Relaxed structures from a DFT study of the reaction SiH2Cl2(g) → SiH2Cl* + Cl* (dissociative adsorption; SiH2Cl goes to the Ge atom and Cl to the Si atom) at two neighbouring rebonded atoms at a step's foot (bare Si and bare Ge) on otherwise H-covered Si(001)-2×1 with rebonded SB steps

They can include metastable forms and reference structures, such as a clean host or a free molecule. Learned potentials proposed many of the starting structures, and made any amorphous part.

A slab (Cl2GeH92Si204), relaxed in r2SCAN+rVV10 with the first 128 atoms held:
299
Lattice="15.3748 0 0 0 30.7495 0 0 0 25" pbc="T T F"
H 1.922 0.789 6
H 5.766 0.789 6
H 9.609 0.789 6
H 13.453 0.789 6
H 1.922 3.055 6
H 5.766 3.055 6
H 9.609 3.055 6
H 13.453 3.055 6
H 1.922 4.633 6
H 5.766 4.633 6
H 9.609 4.633 6
H 13.453 4.633 6
H 1.922 6.899 6
H 5.766 6.899 6
H 9.609 6.899 6
H 13.453 6.899 6
H 1.922 8.476 6
H 5.766 8.476 6
H 9.609 8.476 6
H 13.453 8.476 6
H 1.922 10.742 6
H 5.766 10.742 6
H 9.609 10.742 6
H 13.453 10.742 6
H 1.922 12.32 6
H 5.766 12.32 6
H 9.609 12.32 6
H 13.453 12.32 6
H 1.922 14.586 6
H 5.766 14.586 6
H 9.609 14.586 6
H 13.453 14.586 6
H 1.922 16.164 6
H 5.766 16.164 6
H 9.609 16.164 6
H 13.453 16.164 6
H 1.922 18.43 6
H 5.766 18.43 6
H 9.609 18.43 6
H 13.453 18.43 6
H 1.922 20.007 6
H 5.766 20.007 6
H 9.609 20.007 6
H 13.453 20.007 6
H 1.922 22.273 6
H 5.766 22.273 6
H 9.609 22.273 6
H 13.453 22.273 6
H 1.922 23.851 6
H 5.766 23.851 6
H 9.609 23.851 6
H 13.453 23.851 6
H 1.922 26.117 6
H 5.766 26.117 6
H 9.609 26.117 6
H 13.453 26.117 6
H 1.922 27.695 6
H 5.766 27.695 6
H 9.609 27.695 6
H 13.453 27.695 6
H 1.922 29.961 6
H 5.766 29.961 6
H 9.609 29.961 6
H 13.453 29.961 6
Si 1.922 1.922 6.968
Si 5.766 1.922 6.968
Si 9.609 1.922 6.968
Si 13.453 1.922 6.968
Si 1.922 5.766 6.968
Si 5.766 5.766 6.968
Si 9.609 5.766 6.968
Si 13.453 5.766 6.968
Si 1.922 9.609 6.968
Si 5.766 9.609 6.968
Si 9.609 9.609 6.968
Si 13.453 9.609 6.968
Si 1.922 13.453 6.968
Si 5.766 13.453 6.968
Si 9.609 13.453 6.968
Si 13.453 13.453 6.968
Si 1.922 17.297 6.968
Si 5.766 17.297 6.968
Si 9.609 17.297 6.968
Si 13.453 17.297 6.968
Si 1.922 21.14 6.968
Si 5.766 21.14 6.968
Si 9.609 21.14 6.968
Si 13.453 21.14 6.968
Si 1.922 24.984 6.968
Si 5.766 24.984 6.968
Si 9.609 24.984 6.968
Si 13.453 24.984 6.968
Si 1.922 28.828 6.968
Si 5.766 28.828 6.968
Si 9.609 28.828 6.968
Si 13.453 28.828 6.968
Si 0 1.922 8.327
Si 3.844 1.922 8.327
Si 7.687 1.922 8.327
Si 11.531 1.922 8.327
Si 0 5.766 8.327
Si 3.844 5.766 8.327
Si 7.687 5.766 8.327
Si 11.531 5.766 8.327
Si 0 9.609 8.327
Si 3.844 9.609 8.327
Si 7.687 9.609 8.327
Si 11.531 9.609 8.327
Si 0 13.453 8.327
Si 3.844 13.453 8.327
Si 7.687 13.453 8.327
Si 11.531 13.453 8.327
Si 0 17.297 8.327
Si 3.844 17.297 8.327
Si 7.687 17.297 8.327
Si 11.531 17.297 8.327
Si 0 21.14 8.327
Si 3.844 21.14 8.327
Si 7.687 21.14 8.327
Si 11.531 21.14 8.327
Si 0 24.984 8.327
Si 3.844 24.984 8.327
Si 7.687 24.984 8.327
Si 11.531 24.984 8.327
Si 0 28.828 8.327
Si 3.844 28.828 8.327
Si 7.687 28.828 8.327
Si 11.531 28.828 8.327
Si -0.001 3.844 9.631
Si 3.843 3.844 9.63
Si 7.688 3.844 9.631
Si 11.532 3.844 9.631
Si 3.864 11.526 9.615
Si 7.665 11.529 9.611
Si 11.554 11.526 9.616
Si 15.354 11.527 9.617
Si 3.863 26.911 9.616
Si 7.668 26.911 9.616
Si 11.551 26.911 9.616
Si 15.355 26.911 9.616
Si 3.868 15.381 9.667
Si 7.665 15.38 9.671
Si 11.557 15.38 9.67
Si 15.348 15.379 9.671
Si 3.876 19.219 9.711
Si 7.654 19.219 9.711
Si 11.564 19.218 9.711
Si 15.342 19.218 9.711
Si 3.868 23.057 9.669
Si 7.662 23.057 9.669
Si 11.556 23.057 9.669
Si 15.35 23.057 9.669
Si 0.001 7.716 9.793
Si 3.845 7.716 9.793
Si 7.682 7.715 9.79
Si 11.537 7.717 9.794
Si 3.845 30.719 9.795
Si 7.685 30.719 9.795
Si 11.533 30.719 9.795
Si 15.373 30.719 9.795
Si 1.921 3.844 10.945
Si 5.765 3.843 10.945
Si 9.61 3.843 10.945
Si 13.453 3.846 10.949
Si 1.924 11.499 10.867
Si 9.606 11.507 10.859
Si 1.922 26.94 10.869
Si 9.609 26.94 10.869
Si 5.768 11.582 10.959
Si 13.453 11.574 10.964
Si 1.922 15.383 10.952
Si 9.613 15.381 10.957
Si 1.921 19.219 11.006
Si 9.609 19.22 11.006
Si 1.922 23.056 10.953
Si 9.609 23.057 10.952
Si 5.765 26.858 10.958
Si 13.453 26.857 10.958
Si 5.764 15.433 11.071
Si 13.45 15.422 11.079
Si 5.765 23.01 11.073
Si 13.453 23.009 11.073
Si 9.606 7.744 11.223
Si 1.923 7.756 11.235
Si 5.764 7.771 11.243
Si 13.459 7.769 11.246
Si 5.765 19.221 11.174
Si 13.453 19.217 11.174
Si 1.922 30.68 11.234
Si 5.765 30.66 11.245
Si 9.609 30.68 11.234
Si 13.453 30.66 11.245
Si 1.923 13.395 12.159
Si 9.614 13.393 12.169
Si 1.922 25.043 12.161
Si 9.609 25.044 12.161
Si 5.762 13.476 12.335
Si 1.921 17.27 12.304
Si 9.609 17.271 12.305
Si 1.921 21.168 12.304
Si 9.609 21.169 12.304
Si 5.765 24.967 12.338
Si 13.453 24.967 12.338
Si 1.921 2.01 12.429
Si 5.766 2.004 12.427
Si 9.609 2.009 12.429
Si 13.453 2.004 12.428
Si 1.921 5.677 12.431
Si 5.765 5.682 12.429
Si 9.61 5.675 12.433
Si 13.453 5.683 12.437
Si 13.452 13.462 12.35
Si 1.929 9.85 12.52
Si 9.593 9.84 12.482
Si 1.922 28.588 12.525
Si 9.609 28.588 12.525
Si 5.753 9.872 12.556
Si 13.481 9.865 12.552
Si 5.764 17.275 12.555
Si 13.453 17.271 12.558
Si 5.765 21.166 12.556
Si 13.453 21.164 12.556
Si 5.765 28.558 12.559
Si 13.453 28.558 12.559
Si -0.001 2.639 13.644
Si 3.845 2.638 13.642
Si 7.686 2.638 13.642
Si 11.532 2.637 13.642
Si 3.844 5.049 13.644
Si 7.686 5.05 13.645
Si 0.068 13.131 13.568
Si 3.781 13.135 13.568
Si 7.746 13.152 13.562
Si 11.466 13.151 13.591
Si 0.062 25.303 13.567
Si 3.781 25.304 13.567
Si 7.75 25.304 13.567
Si 11.469 25.305 13.567
Si 11.532 5.048 13.65
Si -0.001 5.05 13.65
Si 0.041 10.634 13.739
Si 3.818 10.638 13.74
Si 7.708 10.649 13.695
Si 0.024 27.802 13.736
Si 3.82 27.802 13.736
Si 7.711 27.803 13.736
Si 11.507 27.803 13.736
Ge 11.501 10.587 13.786
Si 0.116 17.18 13.805
Si 3.727 17.182 13.804
Si 7.801 17.186 13.804
Si 11.415 17.189 13.806
Si 0.115 21.256 13.804
Si 3.728 21.257 13.804
Si 7.802 21.259 13.803
Si 11.415 21.26 13.803
Si 0.713 15.066 14.901
Si 3.133 15.069 14.902
Si 8.394 15.077 14.908
Si 10.813 15.085 14.914
Si 0.711 23.37 14.901
Si 3.132 23.37 14.901
Si 8.399 23.372 14.901
Si 10.819 23.372 14.901
H 0.001 2.109 15.04
H 3.844 2.111 15.039
H 7.686 2.111 15.039
H 11.53 2.108 15.039
H 0.005 5.574 15.048
H 3.845 5.575 15.041
H 7.687 5.577 15.042
H 11.524 5.566 15.05
Si 0.714 19.219 14.981
Si 3.129 19.219 14.981
Si 8.401 19.223 14.981
Si 10.815 19.225 14.982
H 3.804 10.143 15.147
H 0.082 10.161 15.15
H 0.039 28.293 15.146
H 3.804 28.293 15.146
H 7.727 28.294 15.146
H 11.491 28.293 15.146
H 10.351 8.251 15.629
Cl 7.771 9.994 15.681
Si 11.378 9.305 15.8
Cl 13.172 8.297 16.054
H 0.228 15.066 16.314
H 3.619 15.068 16.314
H 7.899 15.071 16.317
H 11.297 15.087 16.328
H 0.227 23.369 16.314
H 3.616 23.369 16.314
H 7.914 23.37 16.314
H 11.304 23.37 16.314
H 0.221 19.219 16.391
H 3.622 19.219 16.391
H 7.906 19.221 16.391
H 11.309 19.223 16.392
H 11.12 10.082 17.034

A slab (Cl2GeH92Si204), relaxed in r2SCAN+rVV10 with the first 128 atoms held:
299
Lattice="15.3748 0 0 0 30.7495 0 0 0 25" pbc="T T F"
H 1.922 0.789 6
H 5.766 0.789 6
H 9.609 0.789 6
H 13.453 0.789 6
H 1.922 3.055 6
H 5.766 3.055 6
H 9.609 3.055 6
H 13.453 3.055 6
H 1.922 4.633 6
H 5.766 4.633 6
H 9.609 4.633 6
H 13.453 4.633 6
H 1.922 6.899 6
H 5.766 6.899 6
H 9.609 6.899 6
H 13.453 6.899 6
H 1.922 8.476 6
H 5.766 8.476 6
H 9.609 8.476 6
H 13.453 8.476 6
H 1.922 10.742 6
H 5.766 10.742 6
H 9.609 10.742 6
H 13.453 10.742 6
H 1.922 12.32 6
H 5.766 12.32 6
H 9.609 12.32 6
H 13.453 12.32 6
H 1.922 14.586 6
H 5.766 14.586 6
H 9.609 14.586 6
H 13.453 14.586 6
H 1.922 16.164 6
H 5.766 16.164 6
H 9.609 16.164 6
H 13.453 16.164 6
H 1.922 18.43 6
H 5.766 18.43 6
H 9.609 18.43 6
H 13.453 18.43 6
H 1.922 20.007 6
H 5.766 20.007 6
H 9.609 20.007 6
H 13.453 20.007 6
H 1.922 22.273 6
H 5.766 22.273 6
H 9.609 22.273 6
H 13.453 22.273 6
H 1.922 23.851 6
H 5.766 23.851 6
H 9.609 23.851 6
H 13.453 23.851 6
H 1.922 26.117 6
H 5.766 26.117 6
H 9.609 26.117 6
H 13.453 26.117 6
H 1.922 27.695 6
H 5.766 27.695 6
H 9.609 27.695 6
H 13.453 27.695 6
H 1.922 29.961 6
H 5.766 29.961 6
H 9.609 29.961 6
H 13.453 29.961 6
Si 1.922 1.922 6.968
Si 5.766 1.922 6.968
Si 9.609 1.922 6.968
Si 13.453 1.922 6.968
Si 1.922 5.766 6.968
Si 5.766 5.766 6.968
Si 9.609 5.766 6.968
Si 13.453 5.766 6.968
Si 1.922 9.609 6.968
Si 5.766 9.609 6.968
Si 9.609 9.609 6.968
Si 13.453 9.609 6.968
Si 1.922 13.453 6.968
Si 5.766 13.453 6.968
Si 9.609 13.453 6.968
Si 13.453 13.453 6.968
Si 1.922 17.297 6.968
Si 5.766 17.297 6.968
Si 9.609 17.297 6.968
Si 13.453 17.297 6.968
Si 1.922 21.14 6.968
Si 5.766 21.14 6.968
Si 9.609 21.14 6.968
Si 13.453 21.14 6.968
Si 1.922 24.984 6.968
Si 5.766 24.984 6.968
Si 9.609 24.984 6.968
Si 13.453 24.984 6.968
Si 1.922 28.828 6.968
Si 5.766 28.828 6.968
Si 9.609 28.828 6.968
Si 13.453 28.828 6.968
Si 0 1.922 8.327
Si 3.844 1.922 8.327
Si 7.687 1.922 8.327
Si 11.531 1.922 8.327
Si 0 5.766 8.327
Si 3.844 5.766 8.327
Si 7.687 5.766 8.327
Si 11.531 5.766 8.327
Si 0 9.609 8.327
Si 3.844 9.609 8.327
Si 7.687 9.609 8.327
Si 11.531 9.609 8.327
Si 0 13.453 8.327
Si 3.844 13.453 8.327
Si 7.687 13.453 8.327
Si 11.531 13.453 8.327
Si 0 17.297 8.327
Si 3.844 17.297 8.327
Si 7.687 17.297 8.327
Si 11.531 17.297 8.327
Si 0 21.14 8.327
Si 3.844 21.14 8.327
Si 7.687 21.14 8.327
Si 11.531 21.14 8.327
Si 0 24.984 8.327
Si 3.844 24.984 8.327
Si 7.687 24.984 8.327
Si 11.531 24.984 8.327
Si 0 28.828 8.327
Si 3.844 28.828 8.327
Si 7.687 28.828 8.327
Si 11.531 28.828 8.327
Si 0.002 3.843 9.629
Si 3.844 3.843 9.63
Si 7.688 3.844 9.63
Si 11.531 3.843 9.63
Si 3.862 11.528 9.612
Si 7.673 11.525 9.625
Si 11.548 11.525 9.622
Si 15.356 11.526 9.616
Si 3.863 26.911 9.615
Si 7.667 26.911 9.615
Si 11.551 26.911 9.616
Si 15.355 26.911 9.616
Si 3.867 15.381 9.667
Si 7.661 15.381 9.669
Si 11.557 15.381 9.669
Si 15.351 15.381 9.668
Si 3.876 19.219 9.71
Si 7.653 19.219 9.71
Si 11.564 19.219 9.711
Si 15.341 19.219 9.711
Si 3.868 23.057 9.668
Si 7.662 23.057 9.668
Si 11.556 23.057 9.669
Si 15.35 23.057 9.669
Si 0.003 7.715 9.789
Si 3.845 7.716 9.791
Si 7.682 7.715 9.79
Si 11.533 7.717 9.794
Si 3.846 30.719 9.794
Si 7.685 30.719 9.795
Si 11.533 30.719 9.795
Si 15.373 30.719 9.794
Si 1.923 3.843 10.944
Si 5.766 3.842 10.944
Si 9.609 3.841 10.945
Si 13.454 3.84 10.942
Si 1.924 11.497 10.867
Si 9.614 11.498 10.896
Si 1.922 26.94 10.869
Si 9.609 26.941 10.868
Si 5.766 11.579 10.957
Si 13.449 11.581 10.96
Si 1.922 15.381 10.953
Si 9.61 15.388 10.953
Si 1.921 19.218 11.006
Si 9.608 19.222 11.005
Si 1.921 23.056 10.953
Si 9.609 23.058 10.952
Si 5.765 26.858 10.957
Si 13.453 26.857 10.958
Si 5.763 15.431 11.072
Si 13.454 15.43 11.073
Si 5.765 23.01 11.072
Si 13.453 23.01 11.073
Si 9.604 7.746 11.228
Si 1.924 7.756 11.233
Si 5.763 7.773 11.24
Si 13.46 7.769 11.235
Si 5.764 19.22 11.173
Si 13.453 19.22 11.174
Si 1.922 30.679 11.234
Si 5.765 30.659 11.245
Si 9.609 30.679 11.234
Si 13.453 30.658 11.245
Si 1.923 13.392 12.16
Si 9.615 13.408 12.17
Si 1.921 25.043 12.161
Si 9.609 25.045 12.161
Si 5.76 13.472 12.335
Si 13.46 13.474 12.342
Si 1.921 17.269 12.304
Si 9.607 17.276 12.305
Si 1.921 21.168 12.304
Si 9.608 21.172 12.303
Si 5.765 24.967 12.338
Si 13.452 24.967 12.338
Si 1.923 2.009 12.429
Si 5.766 2.002 12.427
Si 9.608 2.008 12.43
Si 13.455 2.001 12.426
Si 1.923 5.677 12.429
Si 5.766 5.682 12.425
Si 9.606 5.673 12.431
Si 13.458 5.681 12.421
Si 1.929 9.847 12.521
Si 9.581 9.814 12.532
Si 5.752 9.868 12.55
Si 13.484 9.859 12.539
Si 1.922 28.588 12.525
Si 9.609 28.589 12.525
Si 5.763 17.275 12.555
Si 13.453 17.275 12.557
Si 5.764 21.166 12.555
Si 13.452 21.166 12.556
Si 5.765 28.558 12.559
Si 13.453 28.558 12.559
Si -0.001 2.637 13.642
Si 3.846 2.637 13.642
Si 7.685 2.637 13.644
Si 11.534 2.635 13.641
Si 0 5.048 13.642
Si 3.846 5.048 13.642
Si 7.683 5.048 13.646
Si 11.538 5.045 13.632
Si 0.067 13.129 13.569
Si 3.781 13.131 13.568
Si 7.747 13.153 13.559
Si 11.473 13.197 13.574
Si 0.062 25.303 13.567
Si 3.781 25.303 13.567
Si 7.749 25.305 13.566
Si 11.468 25.306 13.567
Si 0.036 10.629 13.728
Si 3.82 10.632 13.735
Si 7.692 10.653 13.674
Si 0.024 27.802 13.736
Si 3.82 27.802 13.736
Si 7.711 27.803 13.736
Si 11.507 27.804 13.736
Ge 11.517 10.625 13.768
Si 0.115 17.18 13.805
Si 3.727 17.181 13.804
Si 7.8 17.188 13.804
Si 11.413 17.201 13.804
Si 0.115 21.256 13.804
Si 3.727 21.257 13.804
Si 7.801 21.261 13.802
Si 11.414 21.265 13.803
H 9.665 7.794 14.848
Si 0.713 15.065 14.901
Si 3.133 15.067 14.901
Si 8.393 15.08 14.908
Si 10.814 15.105 14.913
Si 0.711 23.37 14.901
Si 3.132 23.37 14.901
Si 8.398 23.373 14.901
Si 10.818 23.376 14.901
H -0.001 2.111 15.04
H 3.845 2.111 15.04
H 7.686 2.11 15.041
H 11.534 2.116 15.041
H 3.846 5.575 15.04
H 7.68 5.577 15.042
H 11.551 5.569 15.032
H 15.371 5.576 15.038
Si 0.714 19.219 14.981
Si 3.129 19.219 14.981
Si 8.399 19.226 14.981
Si 10.814 19.234 14.982
H 0.042 10.133 15.136
H 3.804 10.14 15.144
H 0.039 28.293 15.146
H 3.804 28.293 15.146
H 7.727 28.295 15.146
H 11.491 28.295 15.145
H 11.717 8.202 16.143
Si 10.25 8.076 16.173
H 0.228 15.065 16.314
H 3.618 15.067 16.314
H 7.903 15.08 16.319
H 11.305 15.099 16.323
H 0.227 23.37 16.314
H 3.616 23.369 16.314
H 7.913 23.372 16.313
H 11.304 23.373 16.313
H 0.221 19.219 16.391
H 3.622 19.219 16.39
H 7.905 19.226 16.391
H 11.309 19.229 16.391
Cl 9.457 9.824 16.878
Cl 9.739 6.553 17.435

A slab (Cl2GeH92Si204), relaxed in r2SCAN+rVV10 with the first 128 atoms held:
299
Lattice="15.3748 0 0 0 30.7495 0 0 0 25" pbc="T T F"
H 1.922 0.789 6
H 5.766 0.789 6
H 9.609 0.789 6
H 13.453 0.789 6
H 1.922 3.055 6
H 5.766 3.055 6
H 9.609 3.055 6
H 13.453 3.055 6
H 1.922 4.633 6
H 5.766 4.633 6
H 9.609 4.633 6
H 13.453 4.633 6
H 1.922 6.899 6
H 5.766 6.899 6
H 9.609 6.899 6
H 13.453 6.899 6
H 1.922 8.476 6
H 5.766 8.476 6
H 9.609 8.476 6
H 13.453 8.476 6
H 1.922 10.742 6
H 5.766 10.742 6
H 9.609 10.742 6
H 13.453 10.742 6
H 1.922 12.32 6
H 5.766 12.32 6
H 9.609 12.32 6
H 13.453 12.32 6
H 1.922 14.586 6
H 5.766 14.586 6
H 9.609 14.586 6
H 13.453 14.586 6
H 1.922 16.164 6
H 5.766 16.164 6
H 9.609 16.164 6
H 13.453 16.164 6
H 1.922 18.43 6
H 5.766 18.43 6
H 9.609 18.43 6
H 13.453 18.43 6
H 1.922 20.007 6
H 5.766 20.007 6
H 9.609 20.007 6
H 13.453 20.007 6
H 1.922 22.273 6
H 5.766 22.273 6
H 9.609 22.273 6
H 13.453 22.273 6
H 1.922 23.851 6
H 5.766 23.851 6
H 9.609 23.851 6
H 13.453 23.851 6
H 1.922 26.117 6
H 5.766 26.117 6
H 9.609 26.117 6
H 13.453 26.117 6
H 1.922 27.695 6
H 5.766 27.695 6
H 9.609 27.695 6
H 13.453 27.695 6
H 1.922 29.961 6
H 5.766 29.961 6
H 9.609 29.961 6
H 13.453 29.961 6
Si 1.922 1.922 6.968
Si 5.766 1.922 6.968
Si 9.609 1.922 6.968
Si 13.453 1.922 6.968
Si 1.922 5.766 6.968
Si 5.766 5.766 6.968
Si 9.609 5.766 6.968
Si 13.453 5.766 6.968
Si 1.922 9.609 6.968
Si 5.766 9.609 6.968
Si 9.609 9.609 6.968
Si 13.453 9.609 6.968
Si 1.922 13.453 6.968
Si 5.766 13.453 6.968
Si 9.609 13.453 6.968
Si 13.453 13.453 6.968
Si 1.922 17.297 6.968
Si 5.766 17.297 6.968
Si 9.609 17.297 6.968
Si 13.453 17.297 6.968
Si 1.922 21.14 6.968
Si 5.766 21.14 6.968
Si 9.609 21.14 6.968
Si 13.453 21.14 6.968
Si 1.922 24.984 6.968
Si 5.766 24.984 6.968
Si 9.609 24.984 6.968
Si 13.453 24.984 6.968
Si 1.922 28.828 6.968
Si 5.766 28.828 6.968
Si 9.609 28.828 6.968
Si 13.453 28.828 6.968
Si 0 1.922 8.327
Si 3.844 1.922 8.327
Si 7.687 1.922 8.327
Si 11.531 1.922 8.327
Si 0 5.766 8.327
Si 3.844 5.766 8.327
Si 7.687 5.766 8.327
Si 11.531 5.766 8.327
Si 0 9.609 8.327
Si 3.844 9.609 8.327
Si 7.687 9.609 8.327
Si 11.531 9.609 8.327
Si 0 13.453 8.327
Si 3.844 13.453 8.327
Si 7.687 13.453 8.327
Si 11.531 13.453 8.327
Si 0 17.297 8.327
Si 3.844 17.297 8.327
Si 7.687 17.297 8.327
Si 11.531 17.297 8.327
Si 0 21.14 8.327
Si 3.844 21.14 8.327
Si 7.687 21.14 8.327
Si 11.531 21.14 8.327
Si 0 24.984 8.327
Si 3.844 24.984 8.327
Si 7.687 24.984 8.327
Si 11.531 24.984 8.327
Si 0 28.828 8.327
Si 3.844 28.828 8.327
Si 7.687 28.828 8.327
Si 11.531 28.828 8.327
Si -0.001 3.844 9.629
Si 3.842 3.844 9.63
Si 7.689 3.844 9.63
Si 11.532 3.843 9.629
Si 3.856 11.524 9.617
Si 7.686 11.528 9.617
Si 11.561 11.525 9.62
Si 15.339 11.526 9.623
Si 3.863 26.911 9.616
Si 7.668 26.911 9.616
Si 11.551 26.911 9.615
Si 15.355 26.911 9.615
Si 3.863 15.382 9.668
Si 7.665 15.381 9.668
Si 11.559 15.381 9.669
Si 15.345 15.38 9.669
Si 3.875 19.219 9.711
Si 7.654 19.219 9.71
Si 11.565 19.219 9.71
Si 15.341 19.219 9.71
Si 3.868 23.057 9.669
Si 7.662 23.057 9.668
Si 11.556 23.057 9.668
Si 15.35 23.057 9.668
Si 3.837 7.715 9.789
Si 7.691 7.715 9.787
Si 11.543 7.715 9.793
Si 15.367 7.718 9.795
Si 3.845 30.719 9.795
Si 7.686 30.719 9.795
Si 11.533 30.719 9.794
Si 15.372 30.719 9.794
Si 1.921 3.843 10.944
Si 5.765 3.84 10.942
Si 9.611 3.843 10.943
Si 13.453 3.845 10.945
Si 1.913 11.495 10.869
Si 9.621 11.504 10.886
Si 5.776 11.589 10.95
Si 1.921 26.94 10.869
Si 9.609 26.941 10.868
Si 13.444 11.562 10.987
Si 1.917 15.379 10.953
Si 9.611 15.385 10.952
Si 1.92 19.218 11.006
Si 9.609 19.223 11.004
Si 1.921 23.056 10.953
Si 9.609 23.059 10.951
Si 5.765 26.858 10.957
Si 13.453 26.858 10.957
Si 5.764 15.44 11.064
Si 13.452 15.416 11.08
Si 5.765 23.01 11.072
Si 13.453 23.01 11.072
Si 1.919 7.757 11.233
Si 5.764 7.754 11.222
Si 9.612 7.755 11.22
Si 5.765 19.222 11.173
Si 13.453 19.218 11.173
Si 1.921 30.679 11.234
Si 5.766 30.659 11.245
Si 9.609 30.68 11.234
Si 13.453 30.66 11.245
Si 13.457 7.797 11.256
Si 1.909 13.392 12.162
Si 9.653 13.408 12.173
Si 1.921 25.043 12.161
Si 9.609 25.045 12.16
Si 5.749 13.483 12.329
Si 1.918 17.268 12.304
Si 9.613 17.276 12.302
Si 1.921 21.168 12.304
Si 9.609 21.172 12.303
Si 5.765 24.968 12.338
Si 13.452 24.967 12.337
Si 1.921 2.01 12.429
Si 5.766 2.003 12.428
Si 9.611 2.011 12.429
Si 13.453 2.004 12.426
Si 1.919 5.678 12.427
Si 5.764 5.677 12.427
Si 9.613 5.68 12.423
Si 13.454 5.692 12.419
Si 13.431 13.463 12.353
Si 1.914 9.847 12.527
Si 5.728 9.847 12.539
Si 9.748 9.822 12.524
Si 1.921 28.588 12.525
Si 9.609 28.59 12.525
Si 13.391 9.875 12.597
Si 5.762 17.277 12.557
Si 13.451 17.271 12.552
Si 5.764 21.167 12.556
Si 13.452 21.165 12.554
Si 5.765 28.558 12.559
Si 13.453 28.559 12.559
Si 7.759 10.707 13.41
Si 7.753 13.202 13.531
Si 3.844 2.637 13.642
Si 7.687 2.64 13.641
Si 11.534 2.642 13.641
Si 15.372 2.64 13.641
Si 3.842 5.048 13.641
Si 7.69 5.052 13.637
Si 11.537 5.054 13.638
Si 15.369 5.051 13.639
Si 0.05 13.121 13.568
Si 3.773 13.143 13.566
Si 11.472 13.111 13.619
Si 0.062 25.303 13.567
Si 3.78 25.303 13.567
Si 7.749 25.306 13.566
Si 11.468 25.307 13.566
Si 0.002 10.614 13.729
Si 3.81 10.649 13.736
Si 0.023 27.802 13.736
Si 3.819 27.802 13.736
Si 7.711 27.804 13.736
Si 11.507 27.804 13.735
Si 0.112 17.178 13.804
Si 3.724 17.183 13.804
Si 7.803 17.196 13.799
Si 11.416 17.198 13.805
Si 0.114 21.256 13.803
Si 3.727 21.257 13.804
Si 7.802 21.263 13.802
Si 11.415 21.265 13.802
Ge 11.517 10.494 14.145
Si 0.704 15.059 14.896
Si 3.125 15.072 14.903
Si 8.422 15.101 14.911
Si 10.842 15.083 14.887
Si 0.71 23.369 14.9
Si 3.131 23.37 14.9
Si 8.399 23.374 14.9
Si 10.819 23.376 14.9
H -0.001 2.114 15.039
H 3.844 2.113 15.04
H 7.687 2.119 15.04
H 11.532 2.117 15.039
H 3.846 5.576 15.038
H 7.688 5.581 15.035
H 11.531 5.58 15.036
H 15.373 5.577 15.037
Si 0.712 19.217 14.979
Si 3.126 19.22 14.981
Si 8.404 19.23 14.982
Si 10.818 19.232 14.979
H 0.049 10.139 15.145
H 3.831 10.147 15.142
H 0.039 28.293 15.146
H 3.803 28.293 15.146
H 7.727 28.295 15.146
H 11.491 28.295 15.145
Cl 7.841 9.84 15.799
H 9.628 12.12 15.841
H 0.226 15.067 16.312
H 3.614 15.067 16.314
H 7.912 15.066 16.315
H 11.298 15.102 16.312
H 0.226 23.369 16.313
H 3.615 23.369 16.314
H 7.913 23.373 16.313
H 11.304 23.374 16.313
H 0.22 19.219 16.39
H 3.621 19.219 16.39
H 7.906 19.225 16.39
H 11.311 19.231 16.39
Si 9.197 11.109 16.816
H 10.209 10.226 17.404
Cl 8.123 12.022 18.284
